Relaxed structures: amorphous Si52Al25La23 oxynitride with 10% N

A learned potential made each cell by melting and quenching, and set its density. DFT then relaxed only the atoms.

A cell of the glass (Al8La7N5O45Si15), relaxed in r2SCAN:
80
Lattice="10.3521 0 0 0 10.3521 0 0 0 10.3521" pbc="T T T"
O 10.232 9.253 0.096
La 5.205 3.249 0.223
Al 0.197 7.475 0.302
Si 9.059 2.518 0.532
Si 3.155 8.546 0.871
O 10.139 1.269 1.035
O 1.823 7.541 0.978
La 6.627 7.241 1.139
N 3.076 10.174 1.337
La 1.691 3.002 1.442
O 6.68 4.819 1.456
O 9.317 6.997 1.467
Si 9.862 10.084 1.479
O 3.615 4.307 1.616
O 4.315 7.626 1.568
O 8.308 10.055 1.898
O 8.682 3.075 2.011
O 0.701 5.064 2.014
Si 7.632 4.168 2.582
Si 9.888 5.984 2.637
O 0.407 9.376 2.603
O 5.062 1.617 2.81
La 2.935 6.073 2.761
Al 3.537 0.651 2.943
O 6.293 8.956 3.039
O 8.531 5.326 3.257
Si 7.685 9.79 3.38
O 2.355 1.866 3.587
O 6.775 3.437 3.718
N 0.285 6.838 3.886
Si 6.08 2.013 4.006
Si 0 8.539 3.998
O 7.276 0.867 4.106
O 3.989 9.807 4.224
O 4.7 7.213 4.273
Si 5.218 8.733 4.292
N 8.777 9.022 4.34
O 0.893 4.191 4.965
Al 1.74 2.618 5.133
O 2.422 6.25 5.126
O 0.967 9.116 5.131
O 4.409 4.682 5.32
Si 0.871 5.831 5.262
O 5.445 2.178 5.486
O 6.127 8.982 5.589
Al 4.085 6.386 5.74
O 0.774 1.374 5.901
La 9.188 0.311 6.079
Si 4.512 3.341 6.177
O 3.076 2.617 6.329
La 2.517 9.959 6.434
N 0.045 6.169 6.67
O 5.918 6.341 6.707
Al 6.738 7.947 6.825
O 3.54 7.588 6.959
O 8.279 2.482 7.216
O 8.404 8.003 7.26
O 5.197 3.852 7.635
Si 9.921 7.471 7.605
O 0.409 8.898 7.687
Si 5.938 5.296 7.989
O 7.17 0.282 8.068
La 9.477 4.348 8.054
O 5.705 8.583 8.151
Si 8.092 1.558 8.539
Al 4.275 7.56 8.509
O 9.584 0.86 8.573
O 7.389 5.132 8.597
O 2.06 0.314 8.766
Al 0.455 10.102 8.974
O 4.974 6.034 9.123
O 10.038 6.825 9.13
Si 6.161 9.861 9.1
O 4.989 0.564 9.408
O 3.459 8.572 9.624
Al 3.317 0.565 9.979
N 7.675 2.223 10.004
O 10.154 3.469 10.149
O 3.204 2.299 10.266
O 6.806 9.084 10.33

A cell of the glass (Al8La7N5O47Si16), relaxed in r2SCAN:
83
Lattice="10.4802 0 0 0 10.4802 0 0 0 10.4802" pbc="T T T"
La 9.051 2.223 0.088
Si 6.919 5.272 0.19
O 5.491 6.004 0.467
La 0.88 7.83 0.525
O 3.511 7.693 0.92
O 4.696 10.18 0.901
Si 4.013 6.177 1.037
O 9.459 8.859 1.25
Si 4.966 1.304 1.273
O 7.987 0.741 1.41
O 7.759 5.851 1.455
O 3.59 2.059 1.676
La 1.815 3.809 1.829
Al 3.739 9.122 1.938
O 10.402 2.509 2.051
O 2.035 9.581 2.099
O 0.627 5.987 2.156
O 3.773 5.607 2.502
N 5.76 1.387 2.767
Si 7.361 0.88 2.91
Al 9.341 9.396 2.903
Si 7.45 5.664 3.134
O 6.247 4.593 3.399
N 10.477 0.223 3.517
Si 10.026 1.845 3.491
Si 10.247 6.228 3.531
Al 4.127 1.849 3.584
O 4.306 8.929 3.579
O 7.737 9.88 3.552
Si 1.608 10.224 3.572
O 6.924 7.077 3.721
O 8.374 1.947 3.75
O 3.374 3.462 3.782
N 8.939 5.202 3.803
Al 4.567 4.763 3.865
N 9.867 7.916 3.86
O 2.618 0.948 3.968
O 0.249 2.781 4.624
O 0.874 6.239 4.832
N 1.89 8.966 4.751
Si 3.576 8.848 5.026
Si 0.62 7.882 5.083
O 4.727 1.869 5.312
La 7.738 8.198 5.441
O 4.339 4.969 5.606
La 8.886 3.879 5.81
O 3.802 7.454 5.802
La 2.273 2.779 5.905
O 4.234 9.902 6.075
O 6.731 0.095 6.271
Si 5.195 0.706 6.306
O 10.332 8.159 6.467
Si 4.343 6.206 6.617
O 8.294 6.097 6.718
O 1.862 0.918 7.026
O 5.846 6.53 7.177
O 0.164 3.519 7.391
O 7.046 4.009 7.576
Si 7.12 5.621 7.701
O 5.158 1.325 7.836
O 3.394 5.927 7.92
Al 7.247 0.128 7.986
Al 10.065 8.612 8.1
O 8.511 9.403 8.074
Si 1.705 0.415 8.535
O 2.458 3.562 8.521
O 7.688 1.674 8.669
Si 0.867 3.253 8.809
O 0.864 9.535 8.822
Al 6.259 2.832 8.898
O 4.95 4.058 8.987
Si 3.528 4.697 8.979
O 6.15 9.692 9.069
O 3.08 0.181 9.307
O 0.779 1.64 9.252
O 7.349 6.075 9.286
Al 4.785 0.277 9.385
O 9.787 7.503 9.421
O 0.356 3.96 10.147
O 5.466 1.727 10.267
La 7.766 8.401 10.283
O 7.145 3.722 10.395
O 3.052 5.273 10.479

A cell of the glass (Al7La6N5O44Si16), relaxed in r2SCAN:
78
Lattice="10.263 0 0 0 10.263 0 0 0 10.263" pbc="T T T"
O 4.029 6.056 0.061
N 2.998 2.164 0.272
O 0.841 5.858 0.412
O 10.171 8.327 0.622
Si 2.592 0.577 0.729
La 5.737 2.185 1.057
Al 8.49 8.665 1.1
Si 0.843 7.206 1.343
O 2.377 7.746 1.308
La 1.142 3.523 1.364
Si 3.776 6.961 1.357
O 1.207 0.678 1.631
O 4.92 8.055 1.566
O 3.784 0.181 1.764
O 5.643 4.267 1.81
O 7.762 7.415 2.039
O 6.251 10.179 2.171
O 8.915 10.091 2.3
Si 4.849 9.404 2.45
Si 0.019 0.676 2.743
O 3.759 5.991 2.664
O 9.816 2.247 2.809
O 0.397 6.889 2.829
Si 5.039 5.012 3.069
O 8.46 4.99 3.126
Al 7.485 0.343 3.312
Si 7.659 6.431 3.303
O 7.234 2.079 3.398
O 1.531 4.09 3.471
Al 8.52 3.259 3.628
O 6.106 6.072 3.732
O 4.55 9.192 4
O 0.488 0.066 4.144
O 4.418 4.032 4.17
Al 2.778 3.728 4.625
O 8.271 7.196 4.632
La 0.162 5.925 4.787
O 7.326 9.89 4.867
O 9.047 3.642 5.269
O 1.613 8.164 5.279
O 2.94 2.175 5.412
La 3.836 7.517 5.45
Si 0.806 9.562 5.578
O 2.258 5.006 5.785
Al 8.009 8.561 5.799
La 5.69 1.181 6.022
O 6.591 3.175 6.233
O 9.663 8.994 6.262
Si 8.028 3.779 6.547
N 1.351 0.367 6.777
O 7.958 5.4 6.841
Si 2.419 1.656 6.865
O 3.923 8.84 7.063
Si 2.136 4.805 7.406
N 7.19 8.019 7.408
O 7.058 0.366 7.643
O 8.744 3.033 7.782
O 0.777 5.56 7.848
N 3.83 1.284 7.887
N 2.187 3.171 7.866
O 3.501 5.625 7.864
Si 7.464 6.45 8.007
Al 3.859 9.783 8.504
O 6.073 5.851 8.64
Si 6.821 9.322 8.563
La 10.247 9.667 8.655
Si 3.414 2.582 8.941
Si 4.623 5.33 9.019
O 8.64 6.452 9.118
O 4.621 3.702 9.199
Si 8.893 2.601 9.334
Al 10.039 5.474 9.305
O 5.373 9.414 9.293
O 9.921 1.373 9.519
O 2.474 9.841 9.705
O 7.932 9.243 9.802
O 9.682 3.895 9.987
O 7.513 2.373 10.104

A cell of the glass (Al7La8N5O45Si15), relaxed in r2SCAN:
80
Lattice="10.4049 0 0 0 10.4049 0 0 0 10.4049" pbc="T T T"
O 0.375 3.064 0.162
O 7.417 6.525 0.168
Al 4.305 4.772 0.262
O 5.989 4.335 0.444
O 7.242 0.978 0.591
Si 4.139 7.796 0.564
Si 9.969 4.368 0.704
O 0.146 5.835 0.744
La 2.439 2.005 1.007
O 4.756 1.254 1.263
O 2.743 8.127 1.284
La 0.463 8.059 1.391
O 3.609 4.333 1.779
Al 6.891 6.788 1.806
O 5.248 7.487 1.769
Si 6.267 1.18 1.872
O 1.288 0.378 2.153
O 9.426 3.837 2.22
O 6.627 2.501 2.78
Al 7.746 3.804 2.922
O 7.16 5.433 2.941
O 7.671 7.917 2.878
O 1.663 3.468 3.024
O 6.452 10.371 2.991
O 9.542 9.828 3.13
Si 2.982 4.393 3.254
Si 0.449 0.304 3.533
O 10.365 6.639 3.606
Al 7.906 9.524 3.633
Al 0.028 3.385 3.771
La 4.985 8.361 4.021
N 2.693 5.867 4.081
O 0.057 1.706 4.188
O 3.84 0.084 4.335
O 4.099 3.817 4.376
O 8.643 3.539 4.467
Si 1.095 6.096 4.618
O 1.275 9.827 4.663
La 8.166 6.607 4.853
La 5.224 1.769 5.181
O 0.52 4.562 5.157
N 7.514 8.842 5.319
Al 4.022 5.352 5.355
Si 2.721 9.895 5.37
O 5.347 6.493 5.453
N 7.588 1.185 5.643
O 3.36 8.467 5.771
Si 8.269 2.683 5.853
O 1.015 7.016 5.931
O 6.977 3.693 6.242
Si 7.39 10.107 6.468
O 2.778 0.453 6.675
O 9.44 2.932 6.946
Al 0.48 3.94 6.915
O 3.444 5.118 7.033
O 5.859 10.108 7.109
N 4.774 2.836 7.451
N 1.869 2.864 7.461
Si 0.828 6.922 7.549
Si 6.305 3.499 7.737
O 0.297 5.422 7.816
La 4.255 7.505 7.794
O 10.03 8.027 7.774
O 8.42 10.062 7.818
Si 1.919 1.192 7.858
Si 3.344 3.669 7.879
O 0.471 0.384 7.956
O 2.102 7.461 8.34
O 6.617 4.977 8.44
Si 9.873 9.502 8.386
O 7.066 2.354 8.587
La 5.247 0.725 9.219
O 2.766 0.996 9.234
O 3.412 3.832 9.51
La 8.994 1.687 9.619
O 4.654 8.862 9.839
Si 7.156 5.046 10.003
O 9.88 9.572 9.99
O 4.16 6.405 10.097
O 8.557 4.193 10.204

A cell of the glass (Al8La7N5O47Si16), relaxed in r2SCAN:
83
Lattice="10.4802 0 0 0 10.4802 0 0 0 10.4802" pbc="T T T"
N 4.585 1.493 0.064
O 8.3 10.367 0.177
O 1.609 3.954 0.58
O 2.275 7.947 0.616
Si 0.749 8.587 0.671
Al 10.388 3.617 1.022
La 4.224 4.505 1.155
N 7.404 8.13 1.442
N 1.05 10.125 1.381
Al 8.805 6.576 1.492
Si 7.635 9.817 1.534
O 4.67 7.601 1.557
O 10.294 7.62 1.618
Si 4.924 1.192 1.676
O 6.248 0.196 1.755
O 9.705 5.026 1.815
O 6.294 5.628 1.969
Si 3.092 7.557 1.96
Si 6.131 7.248 2.182
Al 10.384 0.718 2.316
O 10.099 2.402 2.259
O 5.391 2.642 2.304
O 2.726 6.055 2.416
O 3.622 0.617 2.456
Si 2.218 10.284 2.643
O 8.799 10.306 2.708
N 2.709 8.707 3.2
O 8.557 6.537 3.411
La 0.481 5.988 3.627
O 1.236 0.688 3.653
La 6.744 3.969 3.727
O 6.182 7.515 3.811
O 4.702 4.74 4.093
Al 8.364 10.253 4.426
O 6.945 0.741 4.49
Si 7.629 7.265 4.534
Si 2.617 8.244 4.838
O 2.151 4.568 4.891
Si 3.589 5.309 5.095
O 3.534 6.929 5.119
O 8.241 8.655 5.052
O 1.104 7.779 5.197
O 9.43 0.818 5.386
La 0.838 2.554 5.382
O 5.772 2.643 5.635
O 9.735 4.749 5.581
O 7.481 6.101 5.707
Si 6.287 1.1 5.902
O 2.998 9.481 5.853
O 3.174 1.926 6.058
O 5.283 10.447 6.402
Si 2.788 0.435 6.635
Si 8.812 5.608 6.646
Al 4.432 3.072 6.667
O 4.132 4.862 6.667
O 1.202 0.508 6.771
Si 9.063 0.927 6.975
O 7.463 1.312 7.074
O 9.379 7.001 7.272
La 0.604 8.607 7.416
O 9.81 2.298 7.482
O 4.19 7.79 7.844
Al 4.883 9.39 7.817
O 9.232 10.047 7.772
N 8.371 4.578 8
O 4.969 2.328 8.145
O 3.471 0.17 8.18
Al 4.488 6.11 8.19
O 0.665 4.403 8.301
Si 9.735 3.641 8.494
O 6.194 6.096 8.664
O 2.506 2.5 8.87
O 6.204 9.729 8.875
Si 3.815 1.629 9.101
La 8.001 8.369 9.198
Si 7.332 5.122 9.336
O 3.48 5.178 9.344
Al 2.028 4.114 9.365
La 6.94 1.607 9.604
O 0.106 8.534 9.671
O 9.507 3.107 10.005
O 6.616 3.904 10.113
O 8.239 6.13 10.279

A cell of the glass (Al7La6N5O44Si16), relaxed in r2SCAN:
78
Lattice="10.263 0 0 0 10.263 0 0 0 10.263" pbc="T T T"
O 9.279 3.896 0.021
N 8.301 8.83 0.027
Si 10.199 2.509 0.11
O 6.082 0.196 0.313
Si 6.691 8.95 0.406
O 1.55 6.51 0.606
O 4.021 1.498 0.701
La 8.936 6.397 0.73
Si 5.626 1.728 0.847
Al 2.656 2.245 1.479
O 0.721 2.376 1.545
O 2.871 3.927 1.585
O 6.208 8.336 1.835
Al 2.075 5.377 1.914
La 2.758 8.696 1.881
O 6.118 2.216 2.259
O 2.265 0.714 2.469
O 7.567 5.999 2.562
O 9.52 0.142 2.761
O 3.177 6.526 2.804
Al 0.566 1.168 2.851
O 0.621 5.371 2.96
Si 5.981 8.869 3.367
O 4.387 9.296 3.368
O 5.237 5.216 3.844
O 6.87 10.117 3.778
Si 6.752 6.014 3.941
O 1.546 8.708 3.93
Al 8.57 0.001 4.19
Si 3.781 5.884 4.202
La 6.401 2.754 4.436
O 0.933 1.694 4.48
Si 0.91 5.208 4.548
N 6.276 7.599 4.489
N 2.568 4.76 4.702
O 4.001 2.366 4.791
La 3.054 0.208 4.969
O 8.39 1.548 5.054
O 7.472 5.115 5.091
Si 0.532 8.281 5.131
O 9.33 8.905 5.082
O 0.451 6.621 5.316
O 0.049 4.058 5.395
O 3.904 6.98 5.404
Si 3.286 3.526 5.697
Si 0.526 2.495 5.83
Si 5.267 7.761 5.896
O 4.794 9.259 6.305
O 1.338 8.942 6.456
O 6.327 1.717 6.58
N 2.059 2.692 6.598
O 4.349 4.297 6.621
Al 8.175 1.633 6.862
O 9.991 1.734 6.965
La 8.662 5.436 7.11
O 6.037 7.03 7.152
O 8.084 3.295 7.771
O 7.878 0.22 8.026
Si 1.447 9.315 8.047
O 2.46 0.396 8.067
La 5.382 0.603 8.114
Si 2.271 2.088 8.184
Al 3.908 4.492 8.32
O 3.709 2.698 8.59
O 2.374 5.323 8.553
O 10.244 6.444 8.755
Si 6.013 6.701 8.778
O 0.095 9.671 8.785
O 2.144 8.068 8.858
O 4.949 5.589 9.146
O 7.491 6.115 9.11
Si 1.531 6.516 9.179
Si 8.864 10.129 9.331
O 1.261 2.431 9.396
Al 7.935 2.886 9.481
O 5.737 8.144 9.544
O 6.26 2.592 9.867
N 8.999 1.427 10.011
